Relaxed structures from a DFT study of the hcp Ru(0001) / 3.5 F atoms per nm² / hcp Ru(0001) junction

They can include metastable forms and reference structures, such as a clean host or a free molecule. Learned potentials proposed many of the starting structures, and made any amorphous part.

The stack (F2Ru89), relaxed in r2SCAN under constraints:
91
Lattice="8.1131 0 0 -4.0565 7.0261 0 0 0 33" pbc="T T F"
Ru 0 1.561 6.5
Ru 2.704 1.561 6.5
Ru 5.409 1.561 6.5
Ru -1.352 3.903 6.5
Ru 1.352 3.903 6.5
Ru 4.057 3.903 6.5
Ru -2.704 6.245 6.5
Ru 0 6.245 6.5
Ru 2.704 6.245 6.5
Ru 0 0 8.631
Ru 2.704 0 8.631
Ru 5.409 0 8.631
Ru -1.352 2.342 8.631
Ru 1.352 2.342 8.631
Ru 4.057 2.342 8.631
Ru -2.704 4.684 8.631
Ru 0 4.684 8.631
Ru 2.704 4.684 8.631
Ru -0.021 1.554 10.74
Ru 2.716 1.553 10.736
Ru 1.346 3.923 10.74
Ru 5.414 1.559 10.752
Ru -1.358 3.905 10.766
Ru 4.058 3.909 10.753
Ru -2.709 6.238 10.754
Ru 0.003 6.24 10.752
Ru 2.699 6.246 10.762
Ru 1.367 2.333 12.715
Ru 4.07 2.353 12.846
Ru -1.355 7.008 12.847
Ru -0.002 0.004 12.918
Ru 5.385 0.014 12.929
Ru 6.758 2.342 12.908
Ru -0.001 4.685 12.909
Ru 2.699 4.685 12.918
Ru 5.401 4.688 12.902
F 1.835 2.059 14.669
Ru -0.128 1.542 15.138
Ru 5.464 1.626 15.065
Ru -1.37 3.914 15.074
Ru 1.304 4.02 15.137
Ru 4.069 3.986 15.075
Ru -2.772 6.19 15.074
Ru -0.028 6.163 15.066
Ru 2.691 6.251 15.078
F 3.453 1.13 15.523
Ru 5.392 0.012 17.244
Ru 8.085 0.013 17.238
Ru -0.029 4.711 17.25
Ru 2.68 4.706 17.237
Ru 5.382 4.702 17.243
Ru 2.643 0.004 17.284
Ru 1.294 2.378 17.308
Ru 4.024 2.396 17.283
Ru 6.725 2.359 17.25
Ru -0.038 1.582 19.381
Ru 2.665 1.586 19.372
Ru 5.375 1.584 19.386
Ru -1.383 3.923 19.363
Ru 1.317 3.927 19.381
Ru 4.026 3.925 19.355
Ru -2.736 6.263 19.354
Ru -0.035 6.265 19.385
Ru 2.668 6.267 19.376
Ru 2.665 0.024 21.523
Ru 5.373 0.023 21.514
Ru 8.077 0.021 21.513
Ru 1.316 2.365 21.522
Ru 4.019 2.368 21.522
Ru 6.722 2.367 21.525
Ru -0.039 4.709 21.525
Ru 2.67 4.708 21.513
Ru 5.371 4.708 21.514
Ru -0.037 1.584 23.639
Ru 2.667 1.584 23.639
Ru 5.372 1.584 23.639
Ru -1.389 3.927 23.639
Ru 1.315 3.927 23.639
Ru 4.02 3.927 23.639
Ru -2.741 6.269 23.639
Ru -0.037 6.269 23.639
Ru 2.667 6.269 23.639
Ru 2.667 0.023 25.77
Ru 5.372 0.023 25.77
Ru 8.076 0.023 25.77
Ru 1.315 2.365 25.77
Ru 4.02 2.365 25.77
Ru 6.724 2.365 25.77
Ru -0.037 4.707 25.77
Ru 2.667 4.707 25.77
Ru 5.372 4.707 25.77

The stack (F2Ru89), relaxed in r2SCAN under constraints:
91
Lattice="8.1131 0 0 -4.0565 7.0261 0 0 0 33" pbc="T T F"
Ru 0 1.561 6.5
Ru 2.704 1.561 6.5
Ru 5.409 1.561 6.5
Ru -1.352 3.903 6.5
Ru 1.352 3.903 6.5
Ru 4.057 3.903 6.5
Ru -2.704 6.245 6.5
Ru 0 6.245 6.5
Ru 2.704 6.245 6.5
Ru 0 0 8.631
Ru 2.704 0 8.631
Ru 5.409 0 8.631
Ru -1.352 2.342 8.631
Ru 1.352 2.342 8.631
Ru 4.057 2.342 8.631
Ru -2.704 4.684 8.631
Ru 0 4.684 8.631
Ru 2.704 4.684 8.631
Ru 0.002 1.561 10.747
Ru 5.407 1.561 10.747
Ru -1.352 3.905 10.748
Ru 2.704 1.56 10.752
Ru 1.352 3.904 10.753
Ru 4.057 3.904 10.753
Ru -2.703 6.246 10.752
Ru -0.001 6.246 10.752
Ru 2.704 6.246 10.753
Ru 0.001 0.005 12.892
Ru 2.704 0.001 12.899
Ru 5.407 0.005 12.892
Ru -1.352 2.342 12.886
Ru 1.348 2.339 12.892
Ru 4.06 2.339 12.892
Ru -2.7 4.682 12.892
Ru -0.005 4.682 12.892
Ru 2.704 4.683 12.908
Ru 0.011 1.555 15.03
Ru 2.704 1.569 15.047
Ru 5.398 1.555 15.03
Ru 1.252 3.846 14.992
Ru 4.156 3.846 14.992
Ru -1.353 3.915 15.029
Ru -2.713 6.242 15.048
Ru 0.008 6.242 15.048
Ru 2.704 6.362 14.99
F 2.704 4.686 16.166
Ru 2.704 0.003 17.187
Ru 0.034 0.073 17.188
Ru 5.374 0.073 17.188
Ru -1.353 2.344 17.188
Ru 1.309 2.281 17.188
Ru 4.099 2.281 17.188
Ru -2.628 4.682 17.186
Ru -0.077 4.682 17.186
F 2.704 4.69 18.238
Ru 2.704 1.567 19.336
Ru -2.709 6.246 19.337
Ru 0.004 6.246 19.337
Ru 0.013 1.558 19.357
Ru 5.395 1.558 19.357
Ru 1.245 3.845 19.397
Ru 4.163 3.845 19.397
Ru -1.353 3.921 19.357
Ru 2.704 6.372 19.399
Ru 0.002 0.011 21.508
Ru 2.704 0.003 21.502
Ru 5.406 0.011 21.508
Ru -1.353 2.345 21.512
Ru 1.347 2.342 21.508
Ru 4.061 2.342 21.508
Ru -2.698 4.686 21.508
Ru -0.007 4.686 21.508
Ru 2.704 4.688 21.487
Ru -0.001 1.564 23.623
Ru 2.704 1.564 23.623
Ru 5.408 1.564 23.623
Ru -1.353 3.906 23.623
Ru 1.352 3.906 23.623
Ru 4.056 3.906 23.623
Ru -2.705 6.248 23.623
Ru -0.001 6.248 23.623
Ru 2.704 6.248 23.623
Ru -0.001 0.003 25.754
Ru 2.704 0.003 25.754
Ru 5.408 0.003 25.754
Ru -1.353 2.345 25.754
Ru 1.352 2.345 25.754
Ru 4.056 2.345 25.754
Ru -2.705 4.687 25.754
Ru -0.001 4.687 25.754
Ru 2.704 4.687 25.754

The stack (F2Ru89), relaxed in r2SCAN under constraints:
91
Lattice="8.1131 0 0 -4.0565 7.0261 0 0 0 33" pbc="T T F"
Ru 0 1.561 6.5
Ru 2.704 1.561 6.5
Ru 5.409 1.561 6.5
Ru -1.352 3.903 6.5
Ru 1.352 3.903 6.5
Ru 4.057 3.903 6.5
Ru -2.704 6.245 6.5
Ru 0 6.245 6.5
Ru 2.704 6.245 6.5
Ru 0 0 8.631
Ru 2.704 0 8.631
Ru 5.409 0 8.631
Ru -1.352 2.342 8.631
Ru 1.352 2.342 8.631
Ru 4.057 2.342 8.631
Ru -2.704 4.684 8.631
Ru 0 4.684 8.631
Ru 2.704 4.684 8.631
Ru 5.409 1.56 10.745
Ru -1.352 3.903 10.749
Ru 1.352 3.901 10.75
Ru 4.055 3.903 10.748
Ru -0.001 6.246 10.749
Ru 0 1.56 10.754
Ru 2.704 1.561 10.753
Ru -2.704 6.248 10.759
Ru 2.707 6.246 10.759
Ru 0.004 0.003 12.9
Ru 2.705 0.008 12.913
Ru 5.413 0.009 12.888
Ru -1.351 2.346 12.895
Ru 1.358 2.338 12.907
Ru 4.063 2.344 12.901
Ru -2.702 4.688 12.888
Ru -0.003 4.681 12.896
Ru 2.712 4.683 12.888
Ru 2.703 1.565 15.031
Ru 5.419 1.573 15.022
Ru -1.363 3.887 14.986
Ru 1.363 3.866 14.966
Ru 4.068 3.906 15.018
Ru -2.696 6.239 15.05
Ru -0.021 6.279 14.971
Ru 2.733 6.261 15.018
Ru -0.004 1.568 15.051
F 0.847 5.05 16.66
Ru -0.001 0.017 17.189
Ru 2.673 0.112 17.189
Ru 5.437 0.113 17.184
Ru 1.373 2.299 17.188
Ru 4.055 2.348 17.188
Ru 6.738 2.3 17.189
Ru 2.804 4.63 17.211
Ru 5.307 4.631 17.161
F -0.857 5.054 17.739
Ru 0.001 1.571 19.337
Ru 2.693 6.242 19.338
Ru 2.691 1.576 19.368
Ru 5.407 1.567 19.359
Ru -1.368 3.872 19.43
Ru 1.365 3.889 19.41
Ru 4.04 3.911 19.368
Ru -2.736 6.265 19.377
Ru 0.016 6.282 19.426
Ru 2.694 0.013 21.511
Ru 5.407 0.013 21.489
Ru 8.104 0.005 21.501
Ru 1.346 2.348 21.506
Ru 4.048 2.347 21.497
Ru 6.75 2.339 21.495
Ru -0.001 4.684 21.503
Ru 2.699 4.691 21.512
Ru 5.396 4.687 21.511
Ru -0.004 1.564 23.624
Ru 2.7 1.564 23.624
Ru 5.405 1.564 23.624
Ru -1.356 3.906 23.624
Ru 1.348 3.906 23.624
Ru 4.052 3.906 23.624
Ru -2.708 6.248 23.624
Ru -0.004 6.248 23.624
Ru 2.7 6.248 23.624
Ru 2.7 0.002 25.755
Ru 5.405 0.002 25.755
Ru 8.109 0.002 25.755
Ru 1.348 2.344 25.755
Ru 4.052 2.344 25.755
Ru 6.757 2.344 25.755
Ru -0.004 4.686 25.755
Ru 2.7 4.686 25.755
Ru 5.405 4.686 25.755

The stack (F2Ru89), relaxed in r2SCAN under constraints:
91
Lattice="8.1131 0 0 -4.0565 7.0261 0 0 0 33" pbc="T T F"
Ru 0 1.561 6.5
Ru 2.704 1.561 6.5
Ru 5.409 1.561 6.5
Ru -1.352 3.903 6.5
Ru 1.352 3.903 6.5
Ru 4.057 3.903 6.5
Ru -2.704 6.245 6.5
Ru 0 6.245 6.5
Ru 2.704 6.245 6.5
Ru 0 0 8.631
Ru 2.704 0 8.631
Ru 5.409 0 8.631
Ru -1.352 2.342 8.631
Ru 1.352 2.342 8.631
Ru 4.057 2.342 8.631
Ru -2.704 4.684 8.631
Ru 0 4.684 8.631
Ru 2.704 4.684 8.631
Ru -0.013 1.554 10.744
Ru 2.72 1.55 10.731
Ru 1.351 3.915 10.744
Ru 5.415 1.563 10.753
Ru -1.359 3.905 10.765
Ru 4.056 3.911 10.755
Ru -2.712 6.238 10.756
Ru -0.001 6.236 10.753
Ru 2.695 6.249 10.784
Ru 1.389 2.319 12.726
Ru 4.065 2.355 12.827
Ru -1.36 7.01 12.827
Ru 0 0.012 12.907
Ru 5.38 0.015 12.895
Ru -1.344 2.341 12.899
Ru 0.004 4.675 12.898
Ru 2.692 4.677 12.907
Ru 5.386 4.696 12.894
F 1.778 2.093 14.737
Ru 5.485 1.664 15.02
Ru -0.053 6.125 15.021
Ru -1.388 3.923 15.091
Ru 4.063 4.024 15.099
Ru -2.809 6.176 15.101
Ru 2.649 6.273 15.115
Ru -0.176 1.503 15.178
Ru 1.311 4.08 15.178
F 3.515 1.092 15.438
Ru 6.66 0.828 17.291
Ru -0.062 3.153 17.29
Ru 5.318 3.156 17.279
Ru -1.431 5.519 17.278
Ru 1.257 5.521 17.291
Ru 3.988 5.5 17.291
Ru 1.255 0.814 17.357
Ru 3.932 0.848 17.449
Ru 2.623 3.183 17.356
Ru -0.096 1.602 19.424
Ru 5.327 1.615 19.435
Ru -1.438 3.947 19.39
Ru 1.264 3.959 19.424
Ru 3.97 3.956 19.424
Ru -2.797 6.287 19.424
Ru -0.091 6.282 19.436
Ru 2.619 6.289 19.418
Ru 2.596 1.618 19.45
Ru 1.256 0.825 21.575
Ru 3.966 0.828 21.575
Ru 6.669 0.828 21.567
Ru -0.094 3.172 21.558
Ru 2.612 3.174 21.575
Ru 5.322 3.173 21.564
Ru -1.445 5.506 21.564
Ru 1.261 5.513 21.567
Ru 3.968 5.511 21.579
Ru -0.09 1.608 23.694
Ru 2.614 1.608 23.694
Ru 5.318 1.608 23.694
Ru -1.443 3.95 23.694
Ru 1.262 3.95 23.694
Ru 3.966 3.95 23.694
Ru -2.795 6.292 23.694
Ru -0.09 6.292 23.694
Ru 2.614 6.292 23.694
Ru 1.262 0.828 25.826
Ru 3.966 0.828 25.826
Ru 6.671 0.828 25.826
Ru -0.09 3.17 25.826
Ru 2.614 3.17 25.826
Ru 5.318 3.17 25.826
Ru -1.443 5.512 25.826
Ru 1.262 5.512 25.826
Ru 3.966 5.512 25.826

The stack (F2Ru88), relaxed in r2SCAN under constraints:
90
Lattice="8.1131 0 0 -4.0565 7.0261 0 0 0 33" pbc="T T F"
Ru 0 1.561 6.5
Ru 2.704 1.561 6.5
Ru 5.409 1.561 6.5
Ru -1.352 3.903 6.5
Ru 1.352 3.903 6.5
Ru 4.057 3.903 6.5
Ru -2.704 6.245 6.5
Ru 0 6.245 6.5
Ru 2.704 6.245 6.5
Ru 0 0 8.631
Ru 2.704 0 8.631
Ru 5.409 0 8.631
Ru -1.352 2.342 8.631
Ru 1.352 2.342 8.631
Ru 4.057 2.342 8.631
Ru -2.704 4.684 8.631
Ru 0 4.684 8.631
Ru 2.704 4.684 8.631
Ru 5.405 1.561 10.745
Ru -1.354 3.905 10.746
Ru 1.358 3.902 10.744
Ru 2.708 6.239 10.743
Ru 0.003 1.559 10.755
Ru 2.707 1.562 10.751
Ru 4.057 3.902 10.77
Ru -2.704 6.242 10.75
Ru 0.001 6.244 10.762
Ru 1.358 2.346 12.895
Ru 6.755 2.346 12.884
Ru 4.059 2.365 12.895
Ru 0.004 4.682 12.871
Ru 2.727 4.671 12.893
Ru 5.389 4.672 12.894
Ru -1.346 7.024 12.874
Ru 1.356 7.024 12.87
Ru 4.055 7.02 12.895
Ru 2.689 1.511 15.009
Ru 5.433 1.523 14.999
Ru 0.001 1.56 15.01
Ru -1.306 3.902 14.999
Ru 1.309 3.872 14.989
Ru 0.009 6.241 15.021
Ru -2.668 6.283 15.008
Ru 2.709 6.299 14.99
F 3.97 3.956 15.941
F 2.141 5.016 16.799
Ru -1.356 2.348 17.148
Ru 2.706 0.004 17.161
Ru 0.048 0.053 17.154
Ru 5.409 0.066 17.162
Ru 1.333 2.281 17.155
Ru 4.066 2.282 17.161
Ru -2.644 4.711 17.16
Ru -0.052 4.656 17.163
Ru 0.002 1.563 19.303
Ru 2.714 1.567 19.289
Ru 5.406 1.564 19.29
Ru -1.352 3.912 19.29
Ru 1.37 3.892 19.319
Ru 4.045 3.915 19.3
Ru -2.702 6.241 19.289
Ru 0.027 6.234 19.295
Ru 2.726 6.242 19.318
Ru 0.008 0.001 21.427
Ru 2.714 0 21.427
Ru 5.417 0.003 21.437
Ru -1.345 2.343 21.425
Ru 1.359 2.343 21.428
Ru 4.068 2.347 21.435
Ru -2.698 4.68 21.435
Ru 0.007 4.684 21.437
Ru 2.715 4.683 21.413
Ru 0.009 1.561 23.55
Ru 2.713 1.561 23.55
Ru 5.418 1.561 23.55
Ru -1.343 3.903 23.55
Ru 1.361 3.903 23.55
Ru 4.066 3.903 23.55
Ru -2.695 6.245 23.55
Ru 0.009 6.245 23.55
Ru 2.713 6.245 23.55
Ru 0.009 -0.001 25.681
Ru 2.713 -0.001 25.681
Ru 5.418 -0.001 25.681
Ru -1.343 2.341 25.681
Ru 1.361 2.341 25.681
Ru 4.066 2.341 25.681
Ru -2.695 4.683 25.681
Ru 0.009 4.683 25.681
Ru 2.713 4.683 25.681

The stack (F2Ru88), relaxed in r2SCAN under constraints:
90
Lattice="8.1131 0 0 -4.0565 7.0261 0 0 0 33" pbc="T T F"
Ru 0 1.561 6.5
Ru 2.704 1.561 6.5
Ru 5.409 1.561 6.5
Ru -1.352 3.903 6.5
Ru 1.352 3.903 6.5
Ru 4.057 3.903 6.5
Ru -2.704 6.245 6.5
Ru 0 6.245 6.5
Ru 2.704 6.245 6.5
Ru 0 0 8.631
Ru 2.704 0 8.631
Ru 5.409 0 8.631
Ru -1.352 2.342 8.631
Ru 1.352 2.342 8.631
Ru 4.057 2.342 8.631
Ru -2.704 4.684 8.631
Ru 0 4.684 8.631
Ru 2.704 4.684 8.631
Ru 0.006 1.561 10.746
Ru -2.703 6.243 10.747
Ru -0.004 6.249 10.75
Ru 2.698 1.559 10.755
Ru 5.412 1.558 10.752
Ru -1.354 3.905 10.753
Ru 1.35 3.905 10.752
Ru 4.063 3.9 10.761
Ru 2.7 6.244 10.758
Ru 4.041 2.333 12.825
Ru 2.694 0.017 12.874
Ru 5.393 0.005 12.878
Ru -1.345 2.35 12.879
Ru 1.347 2.339 12.859
Ru -2.696 4.678 12.866
Ru -0.016 4.693 12.87
Ru 2.708 4.667 12.85
Ru -4.033 7.022 12.905
F 3.47 4.327 14.869
Ru 5.538 1.526 15.034
Ru 0.003 1.572 15.031
F 3.515 2.059 15.006
Ru -1.333 3.91 15.03
Ru 1.232 3.94 15.038
Ru -0.006 6.226 15.031
Ru -2.643 6.307 15.032
Ru 2.675 6.319 15.035
Ru 0.014 0.001 17.144
Ru 2.685 0.036 17.167
Ru 5.388 0.015 17.169
Ru -1.355 2.361 17.169
Ru 1.348 2.354 17.182
Ru 4.031 2.359 17.193
Ru -0.027 4.702 17.178
Ru 2.678 4.688 17.201
Ru 5.389 4.686 17.154
Ru -0.004 1.577 19.286
Ru 2.691 1.573 19.278
Ru 5.393 1.577 19.284
Ru -1.371 3.921 19.281
Ru 1.341 3.919 19.288
Ru 4.053 3.911 19.265
Ru -2.709 6.255 19.279
Ru -0.016 6.264 19.285
Ru 2.692 6.254 19.281
Ru 2.691 0.016 21.435
Ru 5.397 0.015 21.425
Ru 8.1 0.014 21.411
Ru 1.339 2.356 21.423
Ru 4.043 2.358 21.432
Ru 6.747 2.355 21.421
Ru -0.012 4.699 21.433
Ru 2.696 4.699 21.425
Ru 5.393 4.698 21.431
Ru -0.012 1.575 23.548
Ru 2.692 1.575 23.548
Ru 5.397 1.575 23.548
Ru -1.364 3.917 23.548
Ru 1.34 3.917 23.548
Ru 4.044 3.917 23.548
Ru -2.717 6.259 23.548
Ru -0.012 6.259 23.548
Ru 2.692 6.259 23.548
Ru 2.692 0.014 25.679
Ru 5.397 0.014 25.679
Ru 8.101 0.014 25.679
Ru 1.34 2.356 25.679
Ru 4.044 2.356 25.679
Ru 6.749 2.356 25.679
Ru -0.012 4.698 25.679
Ru 2.692 4.698 25.679
Ru 5.397 4.698 25.679

The stack (F2Ru88), relaxed in r2SCAN under constraints:
90
Lattice="8.1131 0 0 -4.0565 7.0261 0 0 0 33" pbc="T T F"
Ru 0 1.561 6.5
Ru 2.704 1.561 6.5
Ru 5.409 1.561 6.5
Ru -1.352 3.903 6.5
Ru 1.352 3.903 6.5
Ru 4.057 3.903 6.5
Ru -2.704 6.245 6.5
Ru 0 6.245 6.5
Ru 2.704 6.245 6.5
Ru 0 0 8.631
Ru 2.704 0 8.631
Ru 5.409 0 8.631
Ru -1.352 2.342 8.631
Ru 1.352 2.342 8.631
Ru 4.057 2.342 8.631
Ru -2.704 4.684 8.631
Ru 0 4.684 8.631
Ru 2.704 4.684 8.631
Ru 0.002 1.56 10.746
Ru 5.411 1.559 10.749
Ru 1.355 3.907 10.741
Ru 4.061 3.908 10.747
Ru 0.001 6.242 10.748
Ru 2.701 1.563 10.754
Ru -1.356 3.905 10.768
Ru -2.702 6.243 10.752
Ru 2.706 6.245 10.758
Ru 0.003 0.003 12.879
Ru 2.701 0.001 12.892
Ru 5.399 -0.001 12.896
Ru 6.743 2.338 12.852
Ru 1.329 2.36 12.885
Ru 4.059 2.354 12.889
Ru -2.684 4.679 12.885
Ru -0.01 4.695 12.871
Ru 2.707 4.688 12.88
Ru 0.008 1.495 15.026
Ru 5.357 1.525 15.007
Ru 2.706 1.589 15.008
Ru 1.418 3.95 15.001
Ru 4.038 3.92 15.012
Ru 2.711 6.25 15.036
Ru -2.73 6.287 15.014
Ru 0.028 6.299 15.021
F -0.682 3.476 15.358
F -0.666 5.16 16.825
Ru 4.053 2.386 17.148
Ru 0.001 0.021 17.176
Ru 2.7 0.115 17.158
Ru 5.463 0.085 17.177
Ru 1.381 2.349 17.17
Ru 6.736 2.337 17.164
Ru 2.727 4.716 17.172
Ru 5.346 4.686 17.183
Ru 0.007 1.609 19.292
Ru 2.704 1.607 19.306
Ru 5.422 1.611 19.288
Ru -1.339 3.941 19.313
Ru 4.057 3.948 19.305
Ru 1.335 3.957 19.299
Ru -2.678 6.276 19.3
Ru 0.022 6.298 19.333
Ru 2.706 6.282 19.295
Ru 0.006 0.047 21.431
Ru 2.705 0.05 21.438
Ru 5.409 0.051 21.435
Ru -1.35 2.394 21.436
Ru 1.353 2.393 21.432
Ru 4.059 2.391 21.426
Ru -2.704 4.729 21.443
Ru 0.007 4.731 21.417
Ru 2.703 4.728 21.437
Ru 0.003 1.61 23.553
Ru 2.707 1.61 23.553
Ru 5.412 1.61 23.553
Ru -1.349 3.952 23.553
Ru 1.355 3.952 23.553
Ru 4.06 3.952 23.553
Ru -2.701 6.294 23.553
Ru 0.003 6.294 23.553
Ru 2.707 6.294 23.553
Ru 0.003 0.048 25.684
Ru 2.707 0.048 25.684
Ru 5.412 0.048 25.684
Ru -1.349 2.39 25.684
Ru 1.355 2.39 25.684
Ru 4.06 2.39 25.684
Ru -2.701 4.732 25.684
Ru 0.003 4.732 25.684
Ru 2.707 4.732 25.684

The stack (F2Ru88), relaxed in r2SCAN under constraints:
90
Lattice="8.1131 0 0 -4.0565 7.0261 0 0 0 33" pbc="T T F"
Ru 0 1.561 6.5
Ru 2.704 1.561 6.5
Ru 5.409 1.561 6.5
Ru -1.352 3.903 6.5
Ru 1.352 3.903 6.5
Ru 4.057 3.903 6.5
Ru -2.704 6.245 6.5
Ru 0 6.245 6.5
Ru 2.704 6.245 6.5
Ru 0 0 8.631
Ru 2.704 0 8.631
Ru 5.409 0 8.631
Ru -1.352 2.342 8.631
Ru 1.352 2.342 8.631
Ru 4.057 2.342 8.631
Ru -2.704 4.684 8.631
Ru 0 4.684 8.631
Ru 2.704 4.684 8.631
Ru 2.702 1.56 10.745
Ru 5.407 1.56 10.747
Ru 1.349 3.902 10.748
Ru -0.001 6.242 10.747
Ru -0.001 1.559 10.756
Ru -1.353 3.904 10.755
Ru 4.055 3.903 10.754
Ru -2.705 6.245 10.77
Ru 2.704 6.243 10.757
Ru 0.003 0.003 12.892
Ru 2.709 0.008 12.898
Ru 1.353 2.342 12.905
Ru 4.047 2.342 12.895
Ru 6.76 2.341 12.893
Ru 0.006 4.683 12.907
Ru 2.699 4.681 12.898
Ru 5.409 4.682 12.889
Ru 1.345 7.022 12.91
Ru 0.008 1.563 15.003
Ru 2.672 1.571 15.024
Ru 5.402 1.558 15.001
Ru -1.35 3.869 14.98
Ru 1.331 3.884 14.991
Ru 4.054 3.896 15.006
Ru -2.683 6.246 15.034
Ru 0.023 6.24 15.004
Ru 2.708 6.249 15.014
Ru 5.471 0.059 17.149
Ru 4.097 2.347 17.15
Ru 6.723 2.287 17.149
Ru 2.801 4.754 17.145
Ru 2.715 0.112 17.152
F 1.064 3.457 17.179
Ru 5.352 4.657 17.151
F -0.645 5.096 17.199
Ru -4.051 7.024 17.152
Ru -0.002 1.556 19.318
Ru 2.674 1.57 19.296
Ru 5.399 1.558 19.31
Ru -1.358 3.868 19.34
Ru 1.325 3.874 19.339
Ru 4.047 3.896 19.305
Ru -2.691 6.246 19.28
Ru 0.018 6.242 19.319
Ru 2.703 6.248 19.297
Ru 2.701 0.003 21.429
Ru 1.347 2.337 21.419
Ru 4.046 2.341 21.427
Ru 6.755 2.339 21.432
Ru -0.001 4.682 21.418
Ru 2.7 4.681 21.427
Ru 5.402 4.682 21.436
Ru 1.343 7.022 21.415
Ru 4.054 7.024 21.435
Ru -0.006 1.556 23.548
Ru 2.698 1.556 23.548
Ru 5.402 1.556 23.548
Ru -1.359 3.898 23.548
Ru 1.346 3.898 23.548
Ru 4.05 3.898 23.548
Ru -2.711 6.24 23.548
Ru -0.006 6.24 23.548
Ru 2.698 6.24 23.548
Ru 1.346 2.337 25.679
Ru 4.05 2.337 25.679
Ru 6.754 2.337 25.679
Ru -0.006 4.679 25.679
Ru 2.698 4.679 25.679
Ru 5.402 4.679 25.679
Ru -1.359 7.021 25.679
Ru 1.346 7.021 25.679
Ru 4.05 7.021 25.679

The stack (F2Ru88), relaxed in r2SCAN under constraints:
90
Lattice="8.1131 0 0 -4.0565 7.0261 0 0 0 33" pbc="T T F"
Ru 0 1.561 6.5
Ru 2.704 1.561 6.5
Ru 5.409 1.561 6.5
Ru -1.352 3.903 6.5
Ru 1.352 3.903 6.5
Ru 4.057 3.903 6.5
Ru -2.704 6.245 6.5
Ru 0 6.245 6.5
Ru 2.704 6.245 6.5
Ru 0 0 8.631
Ru 2.704 0 8.631
Ru 5.409 0 8.631
Ru -1.352 2.342 8.631
Ru 1.352 2.342 8.631
Ru 4.057 2.342 8.631
Ru -2.704 4.684 8.631
Ru 0 4.684 8.631
Ru 2.704 4.684 8.631
Ru 2.707 1.555 10.743
Ru 4.063 3.902 10.744
Ru -0.002 6.247 10.744
Ru 2.708 6.248 10.745
Ru 0.003 1.557 10.75
Ru 5.409 1.559 10.762
Ru -1.353 3.905 10.751
Ru 1.352 3.902 10.751
Ru -2.702 6.245 10.77
Ru 5.405 0 12.881
Ru -1.349 2.342 12.876
Ru 1.357 2.332 12.883
Ru 4.057 2.336 12.88
Ru -2.7 4.704 12.89
Ru -0.006 4.691 12.883
Ru 2.713 4.686 12.884
Ru -4.036 7.017 12.889
Ru -1.366 7.016 12.901
Ru -0.016 1.605 15.003
Ru 2.736 1.578 15.011
Ru 5.418 1.564 15.023
Ru -1.317 3.861 15.005
Ru 1.369 3.908 14.993
Ru 4.043 3.87 14.995
Ru 2.671 6.245 14.995
Ru 0.031 6.259 15.013
F -2.363 6.44 15.977
Ru 5.492 0.014 17.148
Ru 8.079 0.024 17.117
Ru 1.351 2.414 17.126
Ru 4.113 2.406 17.147
Ru 0.064 4.644 17.127
Ru 5.415 4.64 17.118
Ru 2.733 4.698 17.125
Ru -1.325 2.356 17.153
F 2.805 0.058 17.915
Ru 0.041 1.577 19.279
Ru 2.739 1.648 19.312
Ru 5.443 1.578 19.286
Ru -1.316 3.925 19.279
Ru 1.385 3.919 19.287
Ru 4.105 3.926 19.28
Ru -2.712 6.239 19.292
Ru 0.094 6.227 19.314
Ru 2.75 6.273 19.279
Ru 0.038 0.012 21.427
Ru 2.742 0.019 21.42
Ru 5.451 0.012 21.429
Ru -1.313 2.362 21.428
Ru 1.391 2.366 21.42
Ru 4.09 2.369 21.428
Ru -2.672 4.707 21.427
Ru 0.043 4.702 21.42
Ru 2.743 4.703 21.428
Ru 0.039 1.58 23.545
Ru 2.744 1.58 23.545
Ru 5.448 1.58 23.545
Ru -1.313 3.922 23.545
Ru 1.391 3.922 23.545
Ru 4.096 3.922 23.545
Ru -2.665 6.264 23.545
Ru 0.039 6.264 23.545
Ru 2.744 6.264 23.545
Ru 0.039 0.019 25.676
Ru 2.744 0.019 25.676
Ru 5.448 0.019 25.676
Ru -1.313 2.361 25.676
Ru 1.391 2.361 25.676
Ru 4.096 2.361 25.676
Ru -2.665 4.703 25.676
Ru 0.039 4.703 25.676
Ru 2.744 4.703 25.676
